Relaxed point defects in ZnGeSb2 (I-42d)

Each is one defect in a periodic cell, named by the atoms that it adds and removes. Nearby atoms may have rearranged, and its site needn't be the most stable one. Unless it was free, the lattice is the bulk crystal's, which may come from another functional.

One interstitial K atom (Ge12KSb24Zn12, charge -1), loosely relaxed in r2SCAN:
49
Lattice="3.0594 -9.1782 -6.081 3.0594 9.1782 -6.081 9.1782 -3.0594 6.081" pbc="T T T"
Zn 6.09 -0.06 -12.091
Zn 6.105 -3.009 -9.164
Sb 4.711 -4.593 -7.596
Sb 7.613 -1.508 -7.617
Sb 4.594 1.592 -7.641
Zn 3.174 -3.057 -6.181
Ge 6.179 -6.15 -6.056
Zn 9.193 -2.952 -6.133
Ge 6.12 0.07 -6.095
Ge 6.112 6.102 -6.087
Zn 9.147 3.107 -6.017
Sb 4.604 -7.692 -4.557
Sb 7.73 -4.555 -4.612
Sb 13.693 -4.624 -4.574
Sb 4.579 -1.514 -4.588
Sb 4.545 4.613 -4.57
Sb 10.668 -1.48 -4.536
Sb 7.648 1.592 -4.515
Sb 10.183 -7.968 -3.905
Ge 6.063 -3.146 -3.161
Zn 3.114 -6.151 -3.077
Ge 12.247 -3.027 -3.071
Ge 6.157 -9.185 -3.04
Zn 9.247 0.112 -3.045
Ge 6.139 3.172 -3.019
Zn 9.033 -5.923 -2.864
Zn 3.237 -0.089 -2.892
Sb 7.561 -1.594 -1.669
Sb 10.843 1.823 -1.638
Sb 4.573 -4.63 -1.521
Sb 10.768 -4.59 -1.508
Sb 1.564 -1.482 -1.493
Sb 4.688 1.555 -1.496
Sb 7.673 4.753 -1.533
Sb 10.722 -10.791 -1.441
Sb 7.574 -7.604 -1.437
Zn 12.286 0.098 -0.118
Ge 9.193 -9.168 -0.008
Ge 9.304 -3.023 0.01
Zn 6.061 -0.045 0.02
K 9.141 0.14 0.113
Ge 8.913 3.049 0.096
Sb 10.896 -7.674 1.403
Sb 7.742 -4.571 1.482
Sb 4.613 -1.577 1.516
Sb 11.042 -1.605 1.638
Ge 9.41 -6.079 2.874
Zn 6.216 -3.062 2.997
Ge 9.247 -0.101 3.196

One interstitial K atom (Ge12KSb24Zn12, atomic moments summing to 0.5 μB), relaxed in r2SCAN:
49
Lattice="3.0594 -9.1782 -6.081 3.0594 9.1782 -6.081 9.1782 -3.0594 6.081" pbc="T T T"
Zn 6.172 -0.037 -12.089
Zn 6.211 -2.969 -8.917
Sb 4.683 1.536 -7.675
Sb 7.742 -1.469 -7.516
Sb 4.63 -4.623 -7.421
Zn 3.124 2.92 -6.198
Ge 6.124 0.022 -6.066
Ge 12.24 -0.03 -6.065
Ge 6.226 -6.122 -6.016
Zn 3.115 -3.045 -6.022
Zn 9.2 -3.05 -6.038
Sb 7.669 1.556 -4.568
Sb 4.613 4.605 -4.578
Sb 4.612 -7.634 -4.549
Sb 7.745 -4.568 -4.495
Sb 13.76 -4.525 -4.513
Sb 4.585 -1.503 -4.522
Sb 10.662 -1.499 -4.529
Zn 3.104 -6.072 -3.089
Ge 6.143 -3.052 -3.058
Zn 9.119 0.001 -3.058
Ge 6.094 3.045 -3.071
Ge 6.17 -9.147 -3.046
Zn 9.217 -6.097 -3.019
Ge 12.219 -3.021 -3.032
Zn 3.013 -0.036 -3.047
Sb 7.553 4.735 -1.658
Sb 4.536 1.503 -1.588
Sb 10.655 1.532 -1.614
Sb 7.703 -7.62 -1.508
Sb 10.78 -4.657 -1.524
Sb 4.625 -4.617 -1.535
Sb 1.53 -1.533 -1.495
Sb 7.655 -1.522 -1.512
Sb 10.613 -10.919 -1.401
Ge 9.188 -3.132 -0.058
Zn 6.083 0.038 -0.107
Ge 9.023 3.21 -0.145
Zn 6.137 -6.137 -0.023
Ge 3.106 -3.063 -0.021
Sb 7.472 1.588 1.425
Sb 10.734 -7.639 1.514
Sb 7.621 -4.609 1.492
Sb 10.683 -1.661 1.516
Sb 4.631 -1.468 1.463
K 10.657 1.507 1.567
Zn 6.11 -3.035 2.926
Ge 9.182 -6.115 3.013
Ge 8.999 -0.144 3.175
